Relaxed structures: amorphous SiO2/HfO2 with an oxide layer of 75% W and 25% Zr

Each slab has the added oxide between SiO2 below and HfO2 above. Learned potentials melted, quenched and relaxed it. DFT then relaxed only its middle, for up to 12 steps.

A slab (Hf24O118Si24W6Zr2), relaxed in r2SCAN:
174
Lattice="10.5 0 0 0 10.5 0 0 0 30" pbc="T T F"
O 3.919 6.022 5.042
O 6.755 5.609 5.052
O 9.316 6.219 5.059
O 10.026 8.776 5.058
O 8.464 3.611 5.226
O 1.366 6.71 5.224
O 8.96 0.891 5.441
Si 8.218 5.173 5.625
Si 10.4 7.28 5.626
O 2.693 2.35 5.739
Si 5.292 5.45 5.725
O 5.055 3.831 5.793
O 0.951 0.298 5.906
Si 9.948 10.167 5.909
Si 8.991 2.382 6.145
Si 2.692 6.386 6.076
O 4.995 1.237 6.433
Si 4.161 2.634 6.41
O 0.071 2.704 6.418
Si 1.38 1.749 6.504
O 3.12 7.67 6.97
O 5.299 9.043 7.044
O 5.401 6.365 7.092
O 2.547 5.173 7.169
O 8.339 5.241 7.244
O 10.437 7.407 7.257
O 9.418 9.768 7.407
O 8.08 2.36 7.499
Si 5.199 0.071 7.559
Si 4.609 7.704 7.627
O 3.86 3.095 7.933
O 1.715 1.569 8.068
O 6.625 0.3 8.267
Si 9.597 8.398 8.257
O 3.906 0.121 8.538
Si 3.162 4.442 8.497
O 8.208 7.57 8.526
Si 8.342 5.941 8.685
Si 7.494 1.573 8.82
Si 2.677 0.925 9.149
O 4.371 5.142 9.307
O 4.486 7.694 9.253
O 7.109 5.33 9.531
O 1.946 4.38 9.575
O 9.652 5.699 9.626
O 6.378 2.345 9.747
O 10.301 8.714 9.662
O 8.72 1.288 9.877
O 1.868 10.351 10.027
O 3.165 2.068 10.148
Si 4.348 6.437 10.277
Si 2.048 4.873 11.131
Si 6.813 5.301 11.129
O 2.952 6.259 11.124
Si 9.694 5.851 11.257
O 5.63 6.447 11.299
Si 10.05 8.829 11.267
Si 6.164 2.403 11.37
Si 8.746 0.98 11.511
O 8.864 9.86 11.591
Si 2.16 10.064 11.576
Si 3.251 2.21 11.743
O 6.155 3.971 11.722
O 0.557 5.107 11.719
O 3.524 9.141 11.678
O 9.722 7.361 11.789
O 8.264 5.356 11.854
O 2.785 3.731 12.03
O 7.313 1.51 12.059
O 4.796 1.883 12.067
O 0.88 9.269 12.101
O 2.364 0.983 12.363
O 9.867 1.615 12.485
W 4.472 8.708 13.242
O 6.166 8.854 13.191
O 4.029 7.19 14.037
O 3.823 10.034 14.246
Zr 10.47 2.033 14.403
O 1.623 2.975 14.442
O 9.399 3.864 14.834
O 1.374 0.553 15.439
O 2.255 5.604 15.399
O 3.673 1.765 15.854
O 2.513 8.438 15.858
W 3.127 0.089 16.034
Hf 2.636 3.64 16.048
W 3.314 6.889 16.107
O 9.454 1.549 16.156
O 4.497 4.778 16.156
O 7.423 5.159 16.283
O 5.148 7.342 16.444
W 9.528 4.296 16.586
O 4.703 9.83 16.661
O 6.268 2.679 16.781
O 0.639 3.514 16.829
O 7.735 7.782 16.865
O 9.96 5.992 16.979
O 7.138 10.283 16.994
W 6.04 4.398 17.062
O 10.254 9.503 17.08
W 6.252 8.713 17.241
Zr 0.36 0.772 17.482
O 2.396 10.4 17.728
Hf 7.752 1.508 17.833
O 2.875 6.602 17.804
Hf 9.599 7.87 17.836
O 2.879 3.199 17.927
O 8.557 3.52 17.881
O 5.897 4.721 18.828
O 9.392 1.03 18.852
O 5.91 8.498 18.949
O 6.522 1.388 19.267
O 0.784 8.1 19.288
O 8.662 8.237 19.399
O 1.324 1.257 19.495
O 0.888 4.768 19.49
Hf 2.36 3.199 19.837
Hf 2.071 6.447 19.795
Hf 2.348 9.798 19.845
O 3.402 5.062 20.339
O 3.351 7.995 20.277
O 4.092 10.387 20.429
O 4.111 2.715 20.624
Hf 10.158 1.241 20.945
Hf 5.536 1.28 20.944
O 9.133 2.953 20.907
Hf 5.285 4.608 20.917
Hf 9.896 8.194 21.023
Hf 5.231 8.395 20.969
Hf 10.075 4.662 21.099
O 9.049 6.325 21.126
O 5.936 6.523 21.318
O 9.211 10.063 21.264
O 1.256 9.94 21.433
O 1.158 3.006 21.498
O 6.43 3.081 21.518
O 1.105 6.567 21.507
O 6.362 9.944 21.514
O 5.187 1.249 23.12
O 10.437 1.254 23.118
O 5.191 4.749 23.121
O 10.44 4.755 23.119
O 10.444 8.247 23.121
O 5.193 8.255 23.123
O 2.462 1.248 23.314
O 7.711 1.25 23.317
O 2.466 4.749 23.316
O 7.715 4.75 23.315
O 2.47 8.248 23.314
O 7.718 8.247 23.316
Hf 1.348 2.999 23.601
Hf 6.597 3 23.604
Hf 1.35 6.5 23.605
Hf 6.601 6.499 23.605
Hf 1.35 9.997 23.601
Hf 6.598 9.998 23.605
Hf 3.933 1.248 24.703
Hf 9.182 1.249 24.702
Hf 3.933 4.747 24.704
Hf 9.185 4.749 24.704
Hf 3.936 8.248 24.706
Hf 9.187 8.248 24.705
O 2.784 2.997 25.131
O 5.224 2.998 25.073
O 8.034 3.001 25.132
O 10.475 3.002 25.07
O 2.787 6.499 25.134
O 5.228 6.496 25.074
O 8.038 6.499 25.133
O 10.479 6.499 25.076
O 2.786 9.997 25.13
O 5.228 10 25.078
O 8.037 9.998 25.131
O 10.477 10.001 25.069

A slab (Hf24O118Si24W6Zr2), relaxed in r2SCAN:
174
Lattice="10.5 0 0 0 10.5 0 0 0 30" pbc="T T F"
O 10.09 9.16 5.041
O 9.346 1.275 5.125
O 10.116 6.56 5.11
O 9.196 4.045 5.256
O 2.081 8.043 5.35
Si 0.441 7.893 5.622
O 7.469 5.895 5.791
Si 9.2 10.285 5.816
Si 9.087 5.543 5.901
O 4.703 9.292 5.94
O 7.614 9.796 5.913
Si 9.341 2.633 6.045
O 5.853 1.203 6.107
O 4.55 5.86 6.097
Si 3.198 8.731 6.422
Si 6.062 10.117 6.452
O 5.995 3.833 6.568
Si 6.083 5.442 6.564
O 0.166 2.857 6.947
Si 6.465 2.39 7.05
O 8.076 2.392 7.025
O 2.293 9.936 7.016
O 10.027 10.475 7.222
Si 3.392 6.002 7.298
O 0.282 7.858 7.263
O 1.754 5.787 7.365
O 9.614 5.577 7.478
O 3.493 7.612 7.575
Si 1.002 10.329 7.916
O 6.267 6.156 8.007
Si 0.398 6.431 8.074
O 6.15 9.936 8.068
O 3.85 4.76 8.268
O 1.461 1.271 8.497
Si 0.568 2.601 8.489
O 6.029 2.026 8.568
O 1.54 3.745 9.004
Si 6.448 0.583 9.173
O 0.792 9.503 9.307
O 9.769 2.506 9.405
O 8.011 0.491 9.513
Si 3.059 3.943 9.508
Si 6.097 6.255 9.633
O 0.453 6.503 9.656
O 3.798 2.531 9.883
O 6.518 7.788 10.171
Si 8.95 1.504 10.347
O 6.96 4.974 10.258
O 4.635 6.252 10.303
O 5.602 0.664 10.527
O 2.849 4.606 10.949
Si 0.45 9.779 10.867
Si 4.69 1.905 11.083
O 9.942 0.522 11.16
O 8.046 2.534 11.2
Si 0.533 6.919 11.223
O 4.137 9.046 11.191
Si 7.074 3.808 11.401
Si 5.55 8.281 11.409
O 10.327 8.373 11.399
O 5.61 3.142 11.696
O 1.782 10.13 11.686
O 2.013 7.039 11.822
O 10.209 5.748 12.042
Zr 3.644 5.962 12.1
O 3.851 1.083 12.212
Si 3.291 10.046 12.191
O 6.438 9.371 12.377
O 8.144 7.171 12.497
O 5.422 7.144 12.574
O 7.766 4.589 12.683
Si 8.862 5.754 12.902
O 3.48 4.382 13.584
W 7.246 8.273 13.624
O 3.339 9.397 13.685
O 3.419 6.788 14.336
O 8.452 9.26 14.316
O 9.075 5.934 14.511
O 1.134 8.1 14.619
Si 2.742 8.255 14.666
O 6.642 7.383 15.089
W 3.515 4.962 15.265
O 7.79 3.487 15.379
O 5.35 4.923 15.435
O 1.522 5.356 15.515
Hf 0.104 6.851 15.736
Zr 7.23 5.487 15.797
O 8.332 0.675 16.219
O 3.126 8.61 16.217
O 10.357 2.683 16.316
O 3.001 3.603 16.337
O 5.659 1.806 16.378
W 8.603 2.394 16.521
O 9.241 7.825 16.936
O 9.88 5.253 16.976
O 3.663 6.135 16.985
O 0.451 0.053 17.054
Hf 1.076 4.093 17.171
O 3.365 0.639 17.438
O 1.246 7.097 17.504
O 7.371 5.488 17.679
Hf 8.29 9.547 17.66
O 6.378 10.124 17.678
W 5.163 0.982 17.797
W 3.05 7.567 17.82
W 1.629 0.472 18.226
O 8.094 2.881 18.156
O 1.526 2.364 18.384
O 4.588 8.486 18.367
Hf 9.442 6.417 18.641
O 2.053 9.192 18.779
O 5.403 2.425 18.907
O 5.068 4.942 18.933
O 8.826 0.291 18.979
O 0.784 4.654 19.075
O 8.039 8.075 19.136
Hf 6.812 4.172 19.324
O 3.174 6.988 19.701
O 4.786 0.212 19.813
O 0.81 0.456 19.887
O 0.002 7.391 20.016
O 8.191 5.612 20.087
Hf 4.626 8.781 20.343
Hf 1.348 3.157 20.369
Hf 4.305 5.521 20.608
Hf 0.961 8.985 20.605
O 7.042 1.907 20.725
O 3.048 2.102 20.665
Hf 8.784 1.065 20.804
O 5.748 7.001 20.766
Hf 4.943 1.836 20.977
O 9.977 2.66 20.96
Hf 7.642 7.54 20.979
O 5.865 4.13 21.183
O 2.672 4.514 21.236
O 2.865 9.216 21.291
O 6.469 9.276 21.256
O 9.614 9.597 21.305
O 1.035 0.48 22.857
O 4.546 0.474 22.861
O 8.046 0.479 22.859
O 1.03 5.727 22.854
O 4.546 5.724 22.856
O 8.034 5.73 22.857
O 1.035 3.204 23.048
O 4.538 3.198 23.046
O 8.036 3.203 23.05
O 1.041 8.454 23.044
O 4.543 8.451 23.049
O 8.042 8.452 23.054
Hf 2.787 4.317 23.335
Hf 6.287 4.321 23.34
Hf 9.785 4.322 23.338
Hf 2.792 9.57 23.341
Hf 6.294 9.57 23.343
Hf 9.791 9.574 23.341
Hf 1.036 1.737 24.439
Hf 4.539 1.736 24.441
Hf 8.038 1.736 24.44
Hf 1.038 6.987 24.434
Hf 4.54 6.984 24.438
Hf 8.04 6.984 24.442
O 2.789 0.445 24.808
O 6.295 0.446 24.812
O 9.791 0.446 24.815
O 2.788 5.694 24.8
O 6.289 5.695 24.814
O 9.785 5.696 24.81
O 2.788 2.886 24.866
O 6.285 2.887 24.869
O 9.786 2.888 24.867
O 2.789 8.134 24.866
O 6.289 8.136 24.871
O 9.794 8.137 24.867

A slab (Hf24O118Si24W6Zr2), relaxed in r2SCAN:
174
Lattice="10.5 0 0 0 10.5 0 0 0 30" pbc="T T F"
O 8.869 8.301 5.06
O 10.175 5.834 5.181
O 0.759 0.532 5.317
O 6.502 7.397 5.307
O 6.655 10.052 5.31
O 6.299 2.237 5.446
O 0.396 3.266 5.363
O 8.28 4 5.461
O 0.887 8.255 5.622
Si 10.03 7.358 5.748
Si 7.415 8.677 5.704
Si 9.808 4.388 5.856
O 5.803 4.938 5.859
Si 6.811 3.659 6.053
Si 0.844 1.93 6.168
Si 6.358 0.833 6.291
Si 0.954 9.727 6.303
Si 6.037 6.415 6.502
O 2.39 1.992 6.731
O 4.859 0.7 7.007
O 2.43 9.941 6.971
O 4.779 7.23 7.144
O 7.738 0.859 7.19
O 9.678 7.114 7.311
O 7.6 8.695 7.346
O 10.159 9.803 7.325
Si 3.263 0.778 7.441
O 10.222 1.77 7.367
O 9.866 4.404 7.47
O 6.827 3.411 7.649
O 7.197 6.24 7.661
Si 9.21 0.554 7.837
Si 8.287 7.394 8.079
O 2.878 5.903 8.211
O 4.265 3.652 8.468
Si 3.914 7.117 8.487
Si 5.819 3.372 8.908
O 1.516 3.828 8.876
O 3.174 0.897 9.034
Si 10.417 4.131 8.977
Si 2.973 4.494 9.008
O 2.905 8.285 9.028
O 9.346 0.426 9.435
O 8.58 7.68 9.616
O 5.932 1.967 9.715
O 9.722 2.895 9.727
O 4.836 6.789 9.774
O 6.276 4.528 9.927
O 10.053 5.27 10.112
Si 10.089 1.504 10.431
O 0.588 8.379 10.447
Si 2.219 8.381 10.517
Si 2.739 0.799 10.586
O 3.28 4.796 10.583
O 1.201 1.379 10.679
Si 9.519 8.156 10.864
Si 4.063 6.145 11.072
O 2.672 9.79 11.135
Si 5.612 1.726 11.305
O 3.993 1.458 11.415
Si 6.353 4.582 11.54
O 2.896 7.217 11.471
O 8.734 9.375 11.546
Si 9.409 5.399 11.621
O 9.221 1.417 11.785
O 6.635 0.575 11.852
O 7.871 4.972 11.866
O 9.522 6.964 11.953
O 5.976 3.107 12.101
O 5.254 5.685 12.077
Si 8.192 0.229 12.252
O 10.186 4.542 12.798
O 8.448 0.092 13.829
O 1.166 0.926 13.837
O 4.154 2.312 14.254
O 0.258 6.442 14.415
W 10.191 4.399 14.667
O 9.689 2.704 14.761
Hf 10.015 0.542 14.923
O 1.568 3.912 14.902
Hf 2.287 1.918 15.008
O 0.469 9.132 15.152
O 8.6 5.067 15.257
O 6.003 0.654 15.404
O 3.835 5.806 15.522
O 4.769 8.487 15.632
W 5.219 2.208 15.733
O 6.447 3.52 15.709
W 0.407 7.505 15.834
O 3.437 0.726 16.358
O 0.909 1.539 16.48
O 3.514 3.234 16.548
O 0.235 5.115 16.588
W 4.623 6.996 16.604
O 1.998 7.16 16.597
O 9.28 0.084 16.725
Hf 2.268 4.906 16.707
O 6.284 6.418 16.77
O 9.472 7.637 16.921
Zr 7.696 4.494 16.997
Hf 5.141 10.05 17.062
O 6.844 9.3 17.514
O 5.296 1.811 17.572
O 9.075 3.203 17.568
O 3.735 5.672 18.046
O 4.318 8.302 18.073
Hf 8.669 9.135 18.14
Hf 10.343 1.16 18.166
Hf 3.152 1.938 18.167
O 1.686 3.547 18.263
O 8.646 5.539 18.648
O 6.282 4.778 18.72
O 0.187 9.607 18.713
Zr 10.36 4.309 18.912
O 1.175 6.039 18.981
O 4.596 0.081 19.076
O 8.514 0.459 19.064
O 1.728 0.939 19.154
Hf 4.405 4.898 19.673
W 7.207 6.192 19.724
O 7.953 7.831 19.689
O 4.09 2.893 19.753
O 9.939 2.553 19.86
O 5.429 6.851 19.987
Hf 4.452 8.768 20.089
O 2.667 8 20.296
Hf 1.28 9.803 20.407
O 6.795 2.473 20.65
W 1.326 6.489 20.72
Hf 5.228 1.326 20.753
Hf 8.484 1.415 20.762
O 0.282 7.917 20.857
O 0.063 5.137 21.021
O 3.022 5.427 21.04
O 6.571 10.387 21.124
O 10.191 0.094 21.224
O 7.183 5.273 21.187
O 3.392 10.276 21.17
O 1.501 1.237 22.828
O 5.005 1.232 22.827
O 8.51 1.236 22.831
O 1.505 6.488 22.84
O 5.007 6.483 22.836
O 8.513 6.485 22.835
O 1.508 3.961 23.035
O 5.005 3.956 23.025
O 8.51 3.959 23.03
O 1.509 9.208 23.027
O 5.01 9.206 23.021
O 8.513 9.208 23.025
Hf 3.258 5.074 23.323
Hf 6.758 5.074 23.316
Hf 10.259 5.077 23.324
Hf 3.26 10.323 23.307
Hf 6.761 10.323 23.31
Hf 10.261 10.327 23.313
Hf 1.507 2.485 24.417
Hf 5.006 2.485 24.413
Hf 8.508 2.488 24.417
Hf 1.51 7.741 24.422
Hf 5.011 7.739 24.417
Hf 8.512 7.739 24.418
O 3.255 1.192 24.778
O 6.757 1.192 24.783
O 10.257 1.195 24.788
O 3.259 3.634 24.85
O 6.754 3.634 24.84
O 10.257 3.636 24.849
O 3.26 6.446 24.794
O 6.762 6.444 24.788
O 10.259 6.447 24.797
O 3.263 8.889 24.841
O 6.761 8.886 24.839
O 10.261 8.89 24.845

A slab (Hf24O118Si24W6Zr2), relaxed in r2SCAN:
174
Lattice="10.5 0 0 0 10.5 0 0 0 30" pbc="T T F"
O 4.819 0.511 5.062
O 2.461 5.691 5.225
O 5.513 8.206 5.214
O 1.726 8.403 5.329
O 7.354 10.024 5.33
O 10.147 10.12 5.302
O 2.208 0.648 5.39
O 3.628 3.132 5.416
O 5.112 5.533 5.402
O 7.657 6.452 5.367
O 10.402 6.494 5.596
Si 3.611 1.467 5.738
Si 5.764 9.775 5.657
Si 3.704 4.766 5.828
Si 6.106 6.777 5.806
Si 1.202 9.896 5.808
Si 1.471 6.856 5.863
Si 8.765 9.824 6.146
Si 8.962 6.721 6.338
O 8.879 8.307 6.742
O 8.666 0.412 7.336
O 3.866 1.414 7.339
O 5.441 9.821 7.264
O 3.632 4.993 7.449
O 6.324 6.992 7.411
O 1.096 9.805 7.413
O 8.414 3.063 7.484
O 1.766 6.825 7.472
O 8.94 5.704 7.617
Si 7.987 1.631 8.133
Si 5.03 0.634 8.156
O 6.371 1.542 8.206
Si 3.048 6.274 8.294
Si 8.961 4.293 8.414
O 4.09 7.516 8.492
O 0.04 3.918 8.774
Si 5.64 7.184 8.868
Si 0.907 10.21 8.968
O 0.519 1.289 9.164
O 4.779 0.25 9.675
O 8.186 1.559 9.747
O 5.866 5.754 9.656
O 2.331 9.844 9.651
O 8.298 4.798 9.76
O 2.971 5.594 9.763
O 10.343 9.254 9.784
Si 0.342 2.739 9.902
O 6.015 8.405 9.878
Si 6.989 5.092 10.641
Si 5.31 9.631 10.71
O 1.664 3.041 10.779
O 2.2 7.53 11.029
Si 8.119 2.433 11.128
O 9.695 2.834 11.078
Si 2.483 9.125 11.097
O 6.891 3.554 11.226
Si 3.144 6.214 11.256
Si 10.331 9.025 11.413
O 3.984 9.357 11.623
O 6.391 10.196 11.734
O 7.211 6.22 11.759
O 10.086 7.572 12.039
O 1.233 9.673 11.983
O 9.121 9.951 11.95
O 4.388 6.759 12.144
Si 1.603 3.833 12.186
O 2.825 4.91 12.196
O 7.896 1.593 12.497
O 0.316 4.739 12.472
W 7.734 10.304 13.078
Si 7.315 6.796 13.258
O 7.416 8.435 13.353
O 1.929 2.843 13.456
Zr 0.128 6.377 13.553
O 2.027 7.058 13.866
O 8.546 6.039 13.974
Zr 3.916 6.8 14.145
O 6.083 6.316 14.243
O 6.23 0.479 14.337
O 8.787 0.038 14.567
O 4.288 2.497 14.691
O 6.749 3.368 14.835
W 2.718 3.541 15.024
O 1.011 4.687 15.191
O 3.689 5.08 15.182
O 10.202 7.672 15.236
W 5.909 1.864 15.425
Hf 7.154 5.191 15.725
O 10.181 2.517 15.788
O 4.157 8.057 15.873
O 9.014 4.842 16.239
Si 10.415 4.049 16.262
Hf 9.249 0.92 16.352
O 7.489 1.572 16.542
O 2.426 2.761 16.5
O 7.553 7.163 16.48
W 9.22 7.759 16.693
O 5.065 1.299 16.943
O 9.186 9.477 17.141
O 6.039 4.595 17.211
W 3.802 8.207 17.65
O 0.456 4.198 17.761
O 2.054 8.167 17.902
O 10.125 6.961 17.985
O 10.405 1.096 18.18
O 4.422 6.828 18.517
O 4.25 9.725 18.562
Hf 5.555 1.03 18.933
O 4.562 2.842 19.186
Hf 6.027 4.417 19.172
O 7.031 10.228 19.206
O 7.085 2.65 19.3
O 7.256 5.987 19.291
O 1.903 2.52 19.444
O 2.047 6.137 19.478
Hf 0.842 4.471 19.636
Hf 0.688 7.727 19.628
O 1.376 9.911 19.679
W 0.594 1.148 19.818
O 10.117 2.94 20.321
O 9.359 8.307 20.264
O 10.156 5.89 20.405
O 4.366 0.832 20.669
O 4.598 4.747 20.734
O 9.596 0.638 20.774
Hf 3.411 2.777 20.841
Hf 7.986 9.702 20.825
Hf 3.412 6.33 20.948
Hf 8.262 6.415 20.857
O 4.267 8.115 20.936
Hf 3.165 9.72 20.933
Hf 8.238 2.597 20.959
O 1.889 1.081 21.432
O 2.067 4.37 21.375
O 7.441 4.433 21.368
O 1.77 7.962 21.378
O 7.124 1.014 21.497
O 7.109 8.002 21.467
O 3.112 2.73 23.049
O 3.108 6.228 23.048
O 3.114 9.743 23.049
O 8.365 2.73 23.066
O 8.36 6.234 23.066
O 8.369 9.74 23.067
O 0.58 6.229 23.249
O 0.583 2.73 23.253
O 5.839 2.732 23.259
O 5.834 6.234 23.252
O 0.586 9.732 23.254
O 5.84 9.735 23.258
Hf 1.7 0.982 23.535
Hf 1.696 4.48 23.532
Hf 6.95 4.483 23.548
Hf 1.695 7.981 23.531
Hf 6.949 7.983 23.549
Hf 6.954 0.983 23.552
Hf 4.359 2.731 24.639
Hf 9.617 2.728 24.649
Hf 4.358 6.231 24.637
Hf 9.614 6.228 24.648
Hf 4.362 9.735 24.637
Hf 9.619 9.73 24.649
O 3.069 0.987 25.01
O 8.323 0.982 25.028
O 3.065 4.483 25.006
O 8.319 4.481 25.022
O 3.066 7.984 25
O 8.32 7.983 25.023
O 0.266 0.979 25.07
O 5.509 0.982 25.071
O 0.262 4.479 25.067
O 5.505 4.485 25.067
O 0.262 7.976 25.064
O 5.505 7.982 25.068

A slab (Hf24O118Si24W6Zr2), relaxed in r2SCAN:
174
Lattice="10.5 0 0 0 10.5 0 0 0 30" pbc="T T F"
O 3.666 2.724 5.127
O 3.032 5.545 5.051
O 1.016 7.548 5.085
O 10.329 9.98 5.276
O 8.821 7.913 5.352
O 4.324 0.111 5.512
O 6.169 8.656 5.476
O 1.853 0.997 5.659
O 6.963 6.157 5.716
Si 2.386 6.914 5.733
O 3.54 8.05 5.713
O 9.912 2.078 5.772
Si 3.625 4.202 5.817
Si 10.304 8.427 5.754
Si 3.38 1.358 5.979
Si 7.364 7.682 6.019
Si 0.332 0.782 6.094
Si 4.714 9.126 6.057
O 7.902 3.769 6.204
O 5.187 4.408 6.184
O 10.488 4.592 6.496
Si 9.413 3.357 6.639
Si 6.7 4.818 6.561
O 2.556 3.998 7.04
O 1.871 6.428 7.216
O 10.494 8.426 7.384
Si 1.29 4.928 7.452
O 3.558 1.579 7.586
O 7.48 7.823 7.619
O 0.295 0.471 7.698
O 4.841 9.188 7.658
O 9.469 2.91 8.2
O 6.757 5.049 8.173
Si 10.331 9.633 8.473
O 4.723 3.605 8.8
O 8.753 9.747 8.846
Si 4.306 2.027 8.931
O 0.862 4.595 8.969
O 5.462 0.871 9.121
Si 7.801 8.455 9.05
Si 5.145 9.764 9.118
Si 10.281 3.477 9.463
Si 5.888 4.566 9.484
O 6.421 8.967 9.733
O 0.615 9.433 9.851
O 8.574 7.357 9.969
O 3.811 9.399 9.958
O 3.367 1.843 10.232
O 0.537 2.309 10.281
O 5.513 5.949 10.32
O 9.21 4.17 10.439
O 6.504 3.568 10.611
Si 3.536 9.151 11.534
Si 0.495 9.44 11.473
Si 8.758 7.289 11.596
Si 5.669 6.769 11.739
Si 3.544 1.618 11.823
O 7.365 1.292 11.86
Si 0.649 2.011 11.876
O 1.973 8.855 11.876
Si 9.291 4.374 12.04
O 4.556 7.949 11.951
O 9.742 8.531 11.985
O 0.231 0.445 12.056
O 7.183 7.294 12.072
O 3.896 0.084 12.238
O 9.523 5.974 12.191
W 6.612 2.721 12.347
O 4.73 2.568 12.366
O 2.155 2.118 12.471
O 10.323 3.231 12.595
O 7.88 4.055 12.753
O 5.314 5.685 12.918
O 6.553 2.426 14.218
Si 5.191 5.713 14.516
O 2.587 8.469 14.784
O 3.777 5.045 14.983
O 5.155 7.221 15.131
O 6.37 4.846 15.179
O 1.426 3.684 15.319
O 8.193 7.405 15.268
W 3.9 8.39 15.861
O 4.642 2.661 15.996
W 6.609 3.169 16.004
W 2.969 3.729 16.037
O 4.575 10.05 16.011
O 8.176 10.2 16.026
O 8.371 2.807 16.117
W 8.194 8.492 16.593
O 0.078 0.335 16.671
O 2.574 1.857 16.775
O 6.506 1.446 17.1
Zr 8.578 1.21 17.405
O 3.241 7.903 17.43
Zr 4.506 1.009 17.475
O 6.429 4.017 17.604
O 9.685 8.347 17.596
O 6.67 8.374 17.577
O 2.867 4.377 17.662
W 1.201 1.062 17.803
O 10.282 2.401 17.919
O 2.749 10.417 18.159
O 4.589 2.332 19.154
O 8.156 2.326 19.245
O 5.039 10.284 19.216
O 8.271 10.263 19.205
O 0.598 0.008 19.286
O 1.645 2.244 19.346
O 8.301 4.834 19.481
O 4.814 7.695 19.487
O 1.254 7.837 19.459
Hf 3.086 8.705 19.458
Hf 6.506 3.692 19.645
O 1.167 4.812 19.57
O 4.76 4.857 19.608
O 8.229 7.659 19.587
Hf 9.949 3.642 19.689
Hf 9.939 8.741 19.692
Hf 6.524 8.757 19.689
Hf 3.031 3.739 19.776
Hf 4.749 1.01 20.893
Hf 8.229 0.961 20.9
Hf 1.304 1.014 21.011
O 6.438 2.134 21.045
O 10.026 2.126 21.023
Hf 8.252 6.215 21.015
Hf 1.251 6.295 20.977
Hf 4.77 6.294 21.017
O 3.009 7.373 21.135
O 2.942 10.105 21.114
O 10.023 7.341 21.229
O 3.08 2.184 21.28
O 6.496 7.371 21.277
O 6.556 4.833 21.404
O 9.952 4.811 21.448
O 2.962 4.883 21.45
O 6.552 10.098 21.351
O 9.92 10.07 21.405
O 1.24 0.722 23.076
O 4.747 0.724 23.071
O 8.25 0.718 23.08
O 1.236 5.969 23.076
O 4.745 5.969 23.073
O 8.242 5.968 23.076
O 1.24 3.445 23.265
O 4.743 3.447 23.266
O 8.241 3.441 23.265
O 1.244 8.697 23.268
O 4.748 8.699 23.256
O 8.25 8.694 23.268
Hf 2.991 4.565 23.558
Hf 6.494 4.565 23.56
Hf 9.99 4.564 23.558
Hf 2.997 9.816 23.554
Hf 6.501 9.817 23.555
Hf 9.997 9.817 23.565
Hf 4.744 7.234 24.65
Hf 1.243 1.98 24.657
Hf 4.744 1.982 24.655
Hf 8.243 1.98 24.661
Hf 1.241 7.231 24.657
Hf 8.243 7.229 24.658
O 2.999 0.692 25.022
O 6.495 0.693 25.024
O 9.998 0.691 25.037
O 2.992 5.944 25.022
O 6.495 5.943 25.028
O 9.991 5.94 25.028
O 2.992 3.133 25.085
O 6.492 3.134 25.089
O 9.991 3.132 25.086
O 2.998 8.383 25.079
O 6.492 8.384 25.08
O 9.994 8.382 25.093
